Relaxed structures: amorphous SiO2/HfO2 with an oxide layer of 50% Bi and 50% Na

Each slab has the added oxide between SiO2 below and HfO2 above. Learned potentials melted, quenched and relaxed it. DFT then relaxed only its middle, for up to 12 steps.

A slab (Bi4Hf24Na4O104Si24), relaxed in r2SCAN:
160
Lattice="10.5 0 0 0 10.5 0 0 0 29" pbc="T T F"
O 1.272 0.677 5.345
O 3.287 2.171 5.312
O 3.533 9.895 5.256
O 3.229 7.18 5.606
O 9.991 2.781 5.699
O 2.45 4.68 5.823
Si 2.821 0.724 5.859
O 9.232 0.253 6.048
O 5.011 3.895 6
Si 0.002 1.269 6.106
O 7.404 2.807 6.156
Si 3.462 3.5 6.219
Si 3.416 8.642 6.287
Si 2.376 6.126 6.517
Si 8.826 3.444 6.627
O 8.62 5.064 6.726
O 0.836 6.633 6.679
Si 6.089 3.212 7.003
O 1.993 8.897 7.083
O 4.726 8.61 7.22
O 7.237 9.408 7.174
Si 8.752 9.887 7.348
O 6.768 6.92 7.42
O 3.221 0.674 7.465
O 9.786 8.64 7.52
Si 0.744 7.982 7.609
O 0.48 1.343 7.666
O 5.498 1.942 7.825
O 3.233 3.182 7.818
Si 7.53 5.58 7.842
Si 6.188 8.374 7.838
O 3.021 6.167 8.032
O 6.457 4.384 8.055
O 9.069 2.975 8.169
Si 3.953 1.817 8.367
O 8.807 0.345 8.667
Si 9.789 1.639 8.726
O 1.16 7.69 9.145
O 8.367 5.893 9.171
O 5.965 8.668 9.407
Si 2.465 6.708 9.489
O 3.821 1.706 9.93
Na 1.894 3.203 9.885
Na 10.156 9.1 10.04
O 10.322 1.69 10.24
O 3.656 7.518 10.174
O 1.844 5.502 10.318
Si 4.872 8.489 10.647
Si 8.675 5.982 10.775
O 4.183 9.907 11.04
O 9.877 4.911 11.087
O 9.24 7.466 11.104
Si 4.256 1.005 11.413
O 7.293 5.712 11.564
Si 0.869 5.219 11.697
Si 9.775 1.153 11.816
O 5.771 1.33 11.796
O 5.797 7.909 11.794
O 9.65 10.055 11.845
O 8.328 1.831 12.024
O 1.608 3.805 11.995
Na 7.408 9.499 12.007
O 3.066 1.618 12.304
O 0.905 6.5 12.621
Si 6.588 6.702 12.699
O 0.496 1.588 12.756
Si 6.952 1.71 12.974
Si 1.807 2.512 12.972
Bi 9.873 7.956 13.173
O 7.827 7.525 13.392
O 5.541 6.101 13.671
O 7.197 0.292 13.793
O 6.572 2.965 13.808
O 2.197 2.905 14.437
O 10.362 4.051 14.524
O 4.836 10.169 14.483
Bi 2.804 10.393 15.039
Na 8.233 3.97 15.111
Si 6.295 10.385 15.188
Si 1.071 3.717 15.496
Bi 4.942 2.96 15.823
Bi 5.316 7.004 15.827
O 6.766 8.998 15.902
O 6.433 1.291 16.041
O 1.92 4.984 16.054
O 2.568 8.74 16.14
O 6.564 5.313 16.162
O 3.43 1.444 16.29
O 0.86 2.688 16.737
O 5.823 3.228 17.744
O 3.475 6.864 17.84
O 0.845 10.414 17.8
O 8.386 3.472 17.904
O 0.869 7.019 17.925
O 6.041 7.132 17.894
O 8.537 10.475 17.945
O 3.176 3.501 17.976
Hf 2.112 5.361 18.02
O 8.528 6.928 17.96
Hf 2.085 1.618 18.064
Hf 7.247 5.261 18.129
O 6.048 10.399 18.094
Hf 2.023 8.728 18.169
O 3.29 10.398 18.186
Hf 7.158 1.611 18.262
Hf 7.267 8.769 18.313
O 0.491 4.949 19.225
O 0.491 1.858 19.405
Hf 9.935 6.941 19.407
Hf 9.957 10.481 19.379
Hf 4.539 3.438 19.483
Hf 9.703 3.434 19.493
O 5.787 5.157 19.508
Hf 4.655 6.96 19.508
Hf 4.675 10.426 19.559
O 0.506 8.737 19.665
O 5.779 1.745 19.752
O 5.827 8.661 19.82
O 8.465 1.687 19.91
O 3.223 1.755 19.907
O 3.251 5.239 19.911
O 8.515 5.205 19.926
O 3.251 8.561 19.903
O 8.53 8.696 19.901
O 4.389 3.443 21.584
O 9.641 3.438 21.6
O 4.39 6.945 21.58
O 9.641 6.94 21.6
O 4.388 10.446 21.583
O 9.639 10.436 21.597
O 1.863 3.443 21.781
O 7.115 3.446 21.788
O 1.86 6.943 21.777
O 7.117 6.948 21.789
O 1.861 10.44 21.778
O 7.113 10.449 21.79
Hf 2.98 1.693 22.064
Hf 8.231 1.696 22.084
Hf 2.979 5.195 22.064
Hf 8.232 5.196 22.084
Hf 2.979 8.693 22.062
Hf 8.231 8.699 22.083
Hf 0.401 3.44 23.179
Hf 5.641 3.447 23.171
Hf 0.399 6.941 23.179
Hf 5.641 6.948 23.169
Hf 0.399 10.439 23.177
Hf 5.64 10.448 23.172
O 4.35 1.699 23.54
O 4.348 5.2 23.538
O 4.349 8.697 23.536
O 1.551 1.689 23.596
O 6.792 1.699 23.606
O 9.609 1.69 23.553
O 1.547 5.194 23.596
O 6.789 5.198 23.601
O 9.604 5.188 23.557
O 1.548 8.688 23.596
O 6.789 8.699 23.602
O 9.604 8.696 23.556

A slab (Bi4Hf24Na4O104Si24), relaxed in r2SCAN:
160
Lattice="10.5 0 0 0 10.5 0 0 0 29" pbc="T T F"
O 6.418 1.572 5.339
O 4.098 6.416 5.34
O 6.151 4.342 5.365
O 1.29 6.825 5.385
O 8.534 3.008 5.512
O 9.166 7.465 5.485
O 7.341 9.453 5.646
O 0.769 2.7 5.911
Si 6.956 3.012 5.909
O 6.619 6.899 5.917
O 4.811 10.078 5.904
O 10.021 4.987 5.974
Si 5.498 5.743 5.973
Si 6.309 0.128 6.099
Si 10.364 6.546 6.115
Si 2.75 7.057 6.08
Si 7.791 7.989 6.199
Si 9.867 3.431 6.32
O 2.774 8.665 6.31
O 2.642 0.963 6.369
Si 3.431 10.082 6.733
Si 2.055 2.389 6.867
O 3.116 3.634 6.888
O 6.863 2.955 7.542
O 5.06 5.32 7.479
O 2.64 6.227 7.473
O 6.517 0.387 7.684
O 10.346 6.828 7.726
Si 3.524 4.917 7.832
O 8.091 8.083 7.807
O 9.66 3.035 7.895
O 3.594 10.123 8.34
O 1.585 2.335 8.426
Si 6.589 1.735 8.569
Si 9.029 7.041 8.646
O 8.13 5.674 8.82
Si 0.236 2.893 9.082
O 5.19 2.076 9.294
O 3.211 4.649 9.35
O 7.712 1.688 9.733
O 0.404 4.31 9.849
Si 7.051 5.28 10.034
Si 3.678 9.839 9.971
O 5.576 4.627 10.114
O 9.462 7.625 10.069
O 10.378 1.784 10.189
O 4.661 8.571 10.358
O 2.15 9.652 10.498
O 6.754 6.799 10.605
Si 3.895 4.806 10.802
Si 4.863 2.021 10.883
O 7.894 4.11 10.905
O 4.179 0.562 10.954
Si 7.693 2.502 11.146
Si 5.425 7.458 11.297
Si 0.816 4.666 11.377
O 3.985 3.25 11.476
O 2.347 5.04 11.606
O 4.391 6.22 11.582
Si 9.79 7.412 11.626
Si 10.398 1.871 11.796
O 6.234 2.156 11.8
O 10.401 5.916 11.88
O 0.39 8.524 12.007
Si 1.509 9.703 12
O 8.809 1.915 12.185
O 0.554 3.292 12.275
O 0.749 0.623 12.359
O 8.581 7.715 12.613
O 5.992 8.031 12.717
Na 5.69 4.445 12.931
O 2.555 9.267 13.138
Si 7.284 7.285 13.513
Bi 2.14 7.184 13.614
O 7.125 5.751 13.775
Na 2.481 3.15 13.988
O 3.905 7.076 14.749
O 4.177 1.139 14.793
O 4.478 4.058 14.802
Na 5.064 9.169 14.912
O 7.464 8.05 14.959
O 0.819 7.623 15.153
Bi 5.705 2.468 15.489
Bi 8.653 9.706 15.452
O 1.938 4.916 15.828
O 1.571 2.295 15.946
O 6.855 0.011 16.046
Hf 3.818 5.566 15.981
Na 7.639 5.674 16.005
Hf 2.896 0.838 16.299
O 1.395 9.936 16.403
Hf 1.243 7.861 17.046
Hf 0.729 3.794 17.068
O 9.354 4.562 17.126
O 5.438 5.341 17.188
O 4.215 9.871 17.168
O 4.47 2.031 17.308
O 3.063 7.017 17.405
O 9.441 9.156 17.426
O 7.029 2.268 17.593
O 10.011 1.952 17.698
Hf 6.103 0.441 17.926
O 0.562 6.132 17.959
Hf 0.474 0.246 18.115
O 2.197 1.188 18.378
O 2.274 3.895 18.523
O 6.308 9.04 18.605
O 7.578 6.833 18.667
O 1.94 8.927 18.74
Hf 3.949 8.991 18.946
Hf 8.465 2.422 18.989
Hf 6.015 5.562 19.025
Hf 9.214 5.597 18.974
O 7.677 0.487 19.218
Hf 3.603 2.367 19.166
Hf 8.286 8.917 19.239
O 7.529 4.27 19.265
Bi 2.332 5.924 19.319
O 4.621 0.469 19.588
O 4.677 7.162 19.644
O 10.064 3.858 19.674
O 4.75 3.966 19.681
O 9.79 7.465 19.735
O 10.027 0.054 19.755
O 3.454 2.114 21.31
O 8.703 2.114 21.313
O 3.454 5.616 21.31
O 8.703 5.615 21.312
O 3.454 9.114 21.31
O 8.704 9.112 21.312
O 0.731 2.111 21.512
O 5.983 2.113 21.508
O 0.732 5.611 21.511
O 5.983 5.612 21.507
O 0.732 9.111 21.509
O 5.982 9.114 21.507
Hf 4.871 0.364 21.794
Hf 10.121 0.359 21.797
Hf 4.87 3.864 21.793
Hf 10.119 3.86 21.798
Hf 4.87 7.363 21.793
Hf 10.119 7.36 21.798
Hf 2.207 2.111 22.897
Hf 7.456 2.112 22.898
Hf 2.207 5.61 22.898
Hf 7.456 5.612 22.898
Hf 2.208 9.109 22.896
Hf 7.455 9.112 22.897
O 1.062 0.359 23.323
O 3.504 0.362 23.267
O 6.311 0.363 23.32
O 8.753 0.361 23.27
O 1.062 3.861 23.325
O 3.502 3.863 23.266
O 6.311 3.864 23.321
O 8.752 3.864 23.271
O 1.063 7.36 23.322
O 3.503 7.363 23.269
O 6.312 7.363 23.319
O 8.753 7.363 23.272

A slab (Bi4Hf24Na4O104Si24), relaxed in r2SCAN:
160
Lattice="10.5 0 0 0 10.5 0 0 0 29" pbc="T T F"
O 5.259 4.156 5.345
O 2.559 4.74 5.276
O 4.433 6.752 5.29
O 10.474 4.151 5.613
Si 4.066 5.213 5.723
O 2.59 8.597 5.722
O 5.955 1.586 5.83
O 5.133 9.379 5.785
O 7.864 3.404 6.023
O 10.284 9.016 6
Si 4.122 8.143 6.129
Si 6.244 3.152 6.21
Si 1.242 4.993 6.227
O 0.971 6.608 6.259
O 7.634 10.082 6.287
Si 6.064 0.06 6.444
Si 1.165 8.214 6.43
Si 9.262 3.897 6.688
Si 8.955 9.348 6.926
O 3.843 5.244 7.322
O 9.126 5.378 7.329
O 8.441 7.936 7.5
O 4.256 7.725 7.727
O 5.896 3.523 7.756
O 1.379 4.453 7.779
O 5.434 0.229 7.944
O 9.848 2.943 7.902
O 1.408 8.662 7.963
O 6.817 6.023 8.103
O 9.446 10.3 8.14
Si 8.358 6.497 8.18
Si 3.867 6.323 8.516
Si 6.134 4.733 8.817
Si 0.545 3.571 8.876
Si 5.576 0.782 9.442
O 1.718 2.53 9.412
O 2.537 6.687 9.368
Si 1.751 8.142 9.45
O 7.21 0.922 9.524
O 4.861 5.513 9.531
Si 8.651 0.134 9.551
O 4.521 2.048 9.607
O 8.814 6.647 9.713
O 6.975 4.037 10.002
O 10.465 4.391 10.121
O 2.755 9.161 10.158
O 8.437 9.188 10.23
O 0.41 8.039 10.315
Si 3.061 2.363 10.355
O 9.59 1.039 10.518
O 5.077 10.247 10.598
Si 9.322 7.89 10.654
Si 3.568 10.069 11.2
O 2.85 1.029 11.294
O 3.177 3.66 11.286
Si 7.251 3.803 11.586
Si 10.15 4.403 11.713
Si 9.294 1.63 12.002
O 7.777 2.286 11.997
O 8.556 4.704 11.954
Bi 4.102 5.319 12.171
O 9.099 7.67 12.203
O 10.337 2.857 12.267
O 5.949 4.171 12.452
O 0.5 5.368 12.632
O 3.642 9.36 12.641
O 9.518 0.538 13.158
O 1.144 9.56 13.435
Bi 10.24 7.068 13.842
Si 2.618 8.94 13.862
O 3.46 4.652 13.993
O 2.632 7.361 14.122
Bi 2.222 2.652 14.243
Na 8.708 4.096 14.312
Si 0.093 10.497 14.323
Na 5.566 3.368 14.637
O 8.549 6.281 14.624
Bi 7.185 9.997 14.801
O 5.362 6.75 14.991
O 0.76 1.23 15.095
O 4.004 1.745 15.228
O 2.948 9.765 15.191
O 9.809 9.492 15.305
O 7.6 1.446 15.449
Hf 3.633 6.062 15.597
Si 4.016 0.219 15.932
O 7.09 4.386 15.935
O 5.421 9.998 15.859
Hf 7.024 6.427 15.986
O 1.987 3.463 16.113
O 9.578 3.57 16.209
O 7.649 8.46 16.216
O 4.404 4.474 16.442
Hf 7.81 2.81 16.899
O 2.749 6.719 17.273
Hf 9.429 8.686 17.299
O 3.481 0.575 17.396
Hf 0.419 2.837 17.4
Hf 3.896 2.84 17.363
O 5.834 1.978 17.574
O 9.501 6.765 17.685
O 6.202 6.518 17.801
O 9.348 1.637 17.913
O 0.377 9.741 18.27
O 2.232 2.39 18.41
O 0.083 4.142 18.825
O 8.338 9.339 18.775
O 7.306 3.815 18.861
O 4.649 3.794 19.142
Hf 2.656 7.229 19.149
O 3.15 9.047 19.189
Hf 2.542 0.415 19.291
Hf 6.029 5.41 19.357
Hf 9.624 5.741 19.387
Hf 9.492 0.324 19.466
Hf 6.035 2.247 19.516
Na 6.218 8.827 19.546
O 4.287 1.233 19.988
O 7.717 1.279 20.043
Na 2.18 3.83 20.009
O 7.763 6.344 20.036
O 4.322 6.515 19.967
O 0.824 6.662 19.95
O 0.785 1.137 20.071
O 9.531 5.18 21.649
O 2.529 5.18 21.651
O 6.03 5.18 21.651
O 2.53 10.429 21.652
O 6.029 10.429 21.652
O 9.532 10.429 21.653
O 2.53 2.454 21.844
O 6.03 2.455 21.846
O 9.527 2.455 21.844
O 2.529 7.706 21.843
O 6.03 7.706 21.846
O 9.529 7.705 21.844
Hf 0.778 1.34 22.134
Hf 4.279 1.34 22.135
Hf 7.779 1.34 22.135
Hf 0.778 6.59 22.133
Hf 4.279 6.591 22.133
Hf 7.779 6.591 22.133
Hf 2.53 3.926 23.233
Hf 6.03 3.926 23.234
Hf 9.529 3.927 23.234
Hf 2.53 9.176 23.235
Hf 6.03 9.176 23.236
Hf 9.531 9.176 23.236
O 0.778 5.22 23.607
O 4.278 5.22 23.607
O 7.781 5.22 23.607
O 0.78 10.47 23.609
O 4.279 10.47 23.61
O 7.779 10.469 23.609
O 0.779 2.779 23.657
O 4.279 2.779 23.66
O 7.779 2.778 23.662
O 0.78 8.028 23.659
O 4.279 8.028 23.659
O 7.78 8.028 23.661

A slab (Bi4Hf24Na4O104Si24), relaxed in r2SCAN:
160
Lattice="10.5 0 0 0 10.5 0 0 0 29" pbc="T T F"
O 8.712 0.802 5.342
O 3.571 0.845 5.509
O 0.924 1.578 5.456
O 3.072 6.178 5.497
O 9.361 3.34 5.584
O 2.744 3.464 5.597
O 6.132 10.405 5.74
O 8.337 8.736 5.783
Si 9.87 1.815 5.921
O 0.664 5.128 5.905
Si 2.43 1.911 6.026
O 8.807 6.131 5.993
O 4.128 8.732 5.967
Si 2.249 4.91 6.146
Si 7.721 10.218 6.085
Si 9.651 4.77 6.327
Si 4.583 10.281 6.266
Si 3.612 7.319 6.554
Si 8.448 7.494 6.823
O 4.711 6.505 7.432
O 9.931 1.533 7.525
O 7.008 7.413 7.517
O 2.352 7.602 7.563
O 2.51 1.845 7.653
O 7.852 10.403 7.698
O 2.392 4.998 7.771
O 4.439 0.126 7.869
O 9.295 4.494 7.9
O 9.434 7.773 8.101
O 7.606 2.42 8.194
O 6.715 4.896 8.282
Si 6.062 6.389 8.292
Si 8.604 1.15 8.379
Si 2.115 6.365 8.602
Si 3.667 1.329 8.671
Si 7.96 3.932 8.652
O 4.771 2.489 9.047
O 0.674 6.337 9.274
Si 9.908 7.279 9.566
Na 6.369 9.328 9.569
O 3.2 6.506 9.779
O 5.957 6.959 9.809
O 2.935 0.546 9.875
O 9.099 0.908 9.881
O 8.684 6.395 10.102
O 8.141 3.928 10.258
O 5.251 4.602 10.527
Si 4.519 3.18 10.58
O 10.233 8.385 10.67
O 2.973 3.525 10.937
Si 5.66 6.017 11.143
Si 8.36 5.259 11.182
O 2.762 8.605 11.192
O 4.926 10.126 11.197
Si 3.261 10.161 11.217
Si 3.064 7.018 11.317
O 7.261 0.643 11.543
Si 8.848 0.96 11.496
O 5.193 2.206 11.682
O 7.015 5.72 11.969
O 2.117 5.912 12.029
O 4.566 6.846 11.977
Si 5.74 0.742 12.116
O 9.319 2.314 12.239
O 9.533 4.966 12.216
Si 2.509 4.306 12.345
Si 9.933 8.648 12.301
O 9.627 10.292 12.261
O 2.708 0.473 12.452
O 1.128 3.554 12.794
O 8.698 7.843 12.866
Si 10.034 3.596 12.964
O 0.76 8.539 13.211
O 3.685 4.261 13.392
O 5.724 0.279 13.625
Na 7.119 8.89 13.95
Bi 1.415 10.419 14.082
Na 8.83 6.112 14.357
O 9.503 3.81 14.462
O 3.115 9.623 14.949
Hf 4.811 10.422 15.492
Bi 4.006 3.551 15.587
Na 4.04 7.164 15.581
O 0.406 1.52 15.767
Bi 8.956 2.165 15.773
O 5.85 8.819 15.786
O 5.387 1.854 15.87
O 5.273 5.129 15.876
O 9.657 3.109 17.486
O 1.98 7.225 17.522
O 7.095 0.074 17.636
O 1.903 3.283 17.586
O 7.083 3.472 17.603
O 7.148 6.936 17.581
O 9.848 7.255 17.599
O 1.9 10.41 17.65
O 4.574 10.445 17.556
Bi 0.722 5.345 17.657
O 4.662 7.044 17.732
O 9.857 10.411 17.71
O 4.557 3.466 17.798
Hf 5.905 5.271 17.925
Hf 6.024 8.674 17.919
Hf 0.756 1.61 17.951
Hf 5.944 1.775 18.016
Hf 0.701 8.771 18.132
Hf 8.547 6.972 19.137
Hf 8.521 0.005 19.205
Hf 3.178 3.46 19.239
Hf 8.499 3.486 19.195
Hf 3.305 7.02 19.196
Hf 3.302 10.449 19.215
O 2.167 5.273 19.263
O 7.417 5.226 19.401
O 7.458 8.724 19.369
O 2.17 1.663 19.492
O 7.415 1.767 19.477
O 9.943 5.184 19.474
O 4.701 1.653 19.629
O 9.976 1.737 19.63
O 4.68 5.255 19.628
O 2.159 8.736 19.573
O 4.729 8.788 19.608
O 9.957 8.735 19.714
O 3.559 3.469 21.308
O 8.814 3.488 21.308
O 3.565 6.959 21.314
O 8.817 6.987 21.307
O 3.558 10.482 21.317
O 8.811 10.476 21.316
O 0.836 3.481 21.51
O 6.088 3.478 21.496
O 0.844 6.981 21.507
O 6.09 6.975 21.497
O 0.837 10.478 21.522
O 6.083 10.479 21.512
Hf 4.967 1.73 21.798
Hf 10.225 1.731 21.8
Hf 4.968 5.225 21.792
Hf 10.224 5.233 21.794
Hf 4.976 8.724 21.796
Hf 10.224 8.728 21.805
Hf 2.308 3.477 22.897
Hf 7.552 3.483 22.888
Hf 2.307 6.972 22.899
Hf 7.558 6.978 22.889
Hf 2.309 10.476 22.906
Hf 7.555 10.48 22.896
O 1.157 1.731 23.331
O 3.598 1.729 23.274
O 6.405 1.736 23.321
O 8.844 1.737 23.262
O 1.155 5.231 23.326
O 3.597 5.216 23.268
O 6.403 5.229 23.318
O 8.845 5.237 23.259
O 1.159 8.723 23.336
O 3.599 8.72 23.262
O 6.408 8.726 23.32
O 8.847 8.729 23.272

A slab (Bi4Hf24Na4O104Si24), relaxed in r2SCAN:
160
Lattice="10.5 0 0 0 10.5 0 0 0 29" pbc="T T F"
O 4.519 5.859 5.225
O 4.384 8.617 5.327
O 6.736 7.377 5.364
O 4.951 3.143 5.56
O 8.844 5.83 5.702
Si 5.155 7.275 5.748
O 5.227 0.574 5.762
O 8.979 3.137 5.901
O 2.621 10.382 6.014
O 0.638 4.596 6.159
Si 4.517 4.554 6.216
Si 4.161 9.939 6.233
Si 8.043 7.101 6.299
O 8.569 0.456 6.407
Si 9.541 4.578 6.418
O 9.036 8.365 6.361
O 1.422 2.11 6.469
Si 5.426 1.963 6.577
Si 8.461 1.982 6.923
O 3.075 4.313 6.909
Si 1.598 0.597 7.05
Si 1.624 3.633 7.023
O 6.899 2.22 7.142
Si 9.264 9.726 7.197
O 0.322 10.137 7.242
O 5.689 4.797 7.323
O 5.017 7.252 7.374
O 7.51 6.721 7.796
O 4.508 1.939 7.931
O 4.37 9.854 7.873
O 9.303 4.631 8.051
Si 6.006 6.187 8.095
O 9.339 2.092 8.304
O 2.257 0.732 8.528
O 1.1 3.578 8.576
Si 3.866 0.668 8.714
O 8.564 9.489 8.665
Si 10.008 3.449 8.936
O 5.746 5.958 9.646
O 7.128 0.562 10.246
O 4.423 0.677 10.213
Si 8.428 10.07 10.178
O 9.861 0.242 10.53
O 9.754 3.637 10.493
Bi 5.726 3.89 10.469
O 3.774 4.084 11.061
Na 4.748 7.266 11.117
Si 5.753 0.651 11.162
O 3.166 8.65 11.151
O 8.121 8.982 11.404
O 0.953 2.069 11.694
O 0.719 7.588 11.708
Si 0.261 3.568 11.773
O 1.397 4.709 11.765
Si 0.169 0.65 11.877
O 5.691 1.979 12.037
O 5.714 9.759 12.046
Si 1.952 8.607 12.095
O 6.157 4.978 12.177
O 8.664 6.076 12.153
Si 2.934 4.627 12.321
O 1.311 10.126 12.342
Si 7.024 9.03 12.654
O 3.55 6.086 12.821
Na 3.069 1.433 12.907
Si 7.252 5.872 12.915
O 9.559 0.763 13.021
O 9.873 3.635 13.076
O 6.717 7.48 13.1
Bi 9.803 7.459 13.181
O 2.935 3.691 13.629
O 2.233 8.163 13.725
O 7.573 9.906 13.905
Na 5.84 3.137 13.99
Si 3.111 6.87 14.183
Si 8.651 0.587 14.343
O 7.45 5.063 14.327
O 8.063 2.049 14.729
O 10.003 5.925 14.796
Hf 9.167 3.811 14.874
O 2.179 5.844 15.033
O 3.178 1.851 15.249
O 4.294 7.362 15.182
O 9.563 10.482 15.533
Hf 2.373 3.717 15.662
O 0.313 3.197 15.865
Bi 0.686 6.839 16.33
O 4.505 9.755 16.285
O 4.092 4.392 16.479
Bi 7.27 6.146 16.558
Si 4.274 8.195 16.606
O 8.593 4.422 16.803
Hf 3.606 0.905 16.854
O 1.847 10.253 17.143
Hf 10.408 0.29 17.286
O 8.92 7.278 17.276
O 1.203 5.082 17.361
O 5.504 7.684 17.535
O 2.897 7.946 17.472
O 2.353 2.568 17.642
O 5.224 2.019 17.725
O 9.472 1.896 18.072
Hf 10.141 3.979 18.065
Hf 4.742 4.084 18.262
O 6.363 5.281 18.383
O 9.318 9.719 18.489
Hf 2.288 9.191 19.041
O 3.62 0.364 19.105
O 9.725 5.573 19.143
O 3.992 5.553 19.343
Hf 9.212 7.5 19.25
O 0.938 0.364 19.401
Hf 5.418 6.952 19.431
Hf 2.115 1.958 19.516
O 6.995 10.447 19.517
Hf 5.562 1.239 19.559
Hf 8.67 0.93 19.674
Na 1.776 5.753 19.698
O 0.64 8.13 19.781
O 7.308 2.475 19.906
O 0.548 3.183 19.877
O 7.343 7.759 19.912
O 3.924 8.308 19.95
O 4.012 2.865 19.954
O 2.156 1.66 21.601
O 5.648 1.657 21.602
O 9.143 1.657 21.602
O 2.152 6.916 21.576
O 5.645 6.911 21.58
O 9.144 6.912 21.577
O 2.152 4.186 21.786
O 5.648 4.184 21.796
O 9.148 4.183 21.791
O 2.154 9.443 21.774
O 5.657 9.441 21.777
O 9.152 9.441 21.775
Hf 0.401 3.071 22.083
Hf 3.899 3.068 22.088
Hf 7.397 3.07 22.089
Hf 0.403 8.326 22.054
Hf 3.904 8.323 22.056
Hf 7.402 8.323 22.058
Hf 2.155 0.402 23.178
Hf 5.655 0.402 23.181
Hf 9.153 0.401 23.18
Hf 2.151 5.664 23.165
Hf 5.648 5.664 23.172
Hf 9.149 5.664 23.167
O 0.399 6.956 23.526
O 3.897 6.956 23.533
O 7.397 6.956 23.535
O 0.402 1.697 23.553
O 3.901 1.696 23.562
O 7.397 1.698 23.563
O 0.402 4.516 23.601
O 3.896 4.514 23.608
O 7.4 4.516 23.606
O 0.404 9.754 23.592
O 3.906 9.752 23.592
O 7.406 9.753 23.597

A slab (Bi4Hf24Na4O104Si24), relaxed in r2SCAN:
160
Lattice="10.5 0 0 0 10.5 0 0 0 29" pbc="T T F"
O 7.79 6.24 5.295
O 4.939 6.402 5.347
O 10.41 6.859 5.285
O 6.233 4.165 5.52
O 9.533 4.225 5.625
O 2.525 7.428 5.67
O 0.733 9.463 5.657
O 2.498 0.951 5.835
O 10.414 1.648 5.942
O 7.831 2.153 5.917
Si 6.339 5.727 5.85
Si 9.263 5.832 5.878
Si 0.988 7.881 6.006
O 5.089 1.95 6.079
Si 1.001 0.464 6.283
Si 6.422 2.822 6.388
Si 9.294 2.764 6.351
Si 3.802 6.824 6.462
Si 3.625 1.691 6.747
O 2.949 3.075 7.234
O 4.55 7.909 7.427
O 3.467 5.588 7.495
O 6.349 5.993 7.457
O 9.305 6.053 7.502
O 0.857 7.606 7.608
O 1.061 4.887 7.845
O 0.977 0.293 7.889
O 7.126 8.416 7.932
O 3.947 0.714 7.98
O 9.174 3.035 7.975
O 6.599 3.22 7.975
Si 2.572 4.368 8.108
Si 0.24 6.236 8.238
Si 5.906 7.375 8.162
O 9.079 9.995 8.62
O 6.504 0.295 8.725
Si 7.905 3.385 8.952
Si 7.565 9.588 8.951
Si 0.029 0.001 9.182
Si 4.909 0.268 9.204
O 4.391 9.309 9.602
O 2.825 4.288 9.676
O 5.695 7.206 9.744
Bi 2.937 7.884 9.663
O 7.893 4.815 9.759
O 0.151 6.488 9.79
O 10.356 1.265 10.148
O 7.745 2.281 10.134
O 0.834 9.388 10.136
O 7.643 8.863 10.398
O 4.864 0.972 10.656
O 3.487 6.478 11.029
Si 6.455 7.936 11.04
Si 2.929 4.915 11.245
Si 7.771 5.199 11.373
Si 0.149 6.178 11.386
O 1.354 5.21 11.721
O 7 6.586 11.748
Si 10.462 1.427 11.791
Si 7.623 2.342 11.76
Si 0.793 9.186 11.804
O 9.292 5.48 11.862
O 5.696 9.081 11.912
Si 5.398 0.225 12.029
O 0.241 7.681 12.022
O 7.19 3.879 12.121
O 1.284 2.137 12.195
O 3.687 4.028 12.255
O 6.702 1.15 12.369
O 9.103 2.103 12.36
O 2.304 9.262 12.365
O 10.344 10.352 12.367
O 4.297 0.312 13.182
Si 3.065 9.87 13.772
Bi 2.409 2.655 14.059
O 2.095 0.427 14.505
Bi 10.356 6.558 14.708
O 3.569 8.715 14.728
Na 9.942 0.392 14.811
O 0.657 2.807 15.247
O 9.479 8.465 15.174
O 8.541 5.928 15.444
O 6.272 7.718 15.714
O 3.495 5.827 15.832
O 3.57 2.787 16.143
Hf 4.337 7.629 16.346
Hf 8.06 7.651 16.424
Na 7.509 4.242 16.46
O 0.674 6.718 16.55
Na 0.647 9.098 16.897
Bi 3.835 0.791 16.987
O 9.674 1.018 17.007
Hf 0.538 2.51 17.202
Hf 3.75 4.501 17.238
O 5.641 3.549 17.592
O 2.728 8.352 17.626
O 9.552 4.013 17.658
O 5.068 6.175 17.709
O 5.226 9.095 17.67
O 1.973 1.169 17.786
O 1.754 4.276 17.817
O 8.64 9.145 17.876
Hf 0.231 5.69 18.173
O 8.764 6.565 18.157
Hf 8.994 0.535 18.855
O 4.939 1.082 18.885
O 7.622 2.088 19.154
O 10.269 2.077 19.339
Hf 5.713 2.868 19.383
O 0.45 7.369 19.355
Hf 2.32 8.246 19.545
Hf 5.496 9.452 19.494
Hf 8.955 3.595 19.578
O 4.21 4.339 19.635
Hf 5.467 6.089 19.587
O 6.784 7.611 19.636
Hf 8.879 8.086 19.566
O 10.254 9.826 19.935
Na 1.995 1.846 19.95
O 7.051 4.599 20.018
O 3.792 7.086 19.988
O 7.374 10.065 20.028
O 10.458 4.817 20.078
O 3.532 9.815 20.09
O 1.895 3.323 21.69
O 5.393 3.322 21.69
O 8.894 3.322 21.691
O 1.892 8.572 21.691
O 5.394 8.573 21.694
O 8.894 8.573 21.694
O 1.895 0.598 21.886
O 5.397 0.597 21.886
O 8.894 0.597 21.891
O 1.898 5.848 21.883
O 5.394 5.847 21.887
O 8.895 5.846 21.89
Hf 0.146 4.734 22.174
Hf 3.645 4.733 22.175
Hf 7.143 4.734 22.175
Hf 0.145 9.983 22.178
Hf 3.645 9.985 22.175
Hf 7.144 9.983 22.18
Hf 1.896 2.07 23.273
Hf 5.396 2.068 23.274
Hf 8.895 2.069 23.275
Hf 1.896 7.318 23.273
Hf 5.394 7.318 23.276
Hf 8.896 7.318 23.276
O 0.145 3.36 23.644
O 3.645 3.362 23.646
O 7.141 3.36 23.646
O 0.145 8.608 23.648
O 3.641 8.612 23.645
O 0.145 0.921 23.701
O 3.646 0.921 23.7
O 7.144 0.921 23.705
O 0.148 6.168 23.699
O 3.646 6.171 23.702
O 7.143 6.172 23.7
O 7.144 8.611 23.651
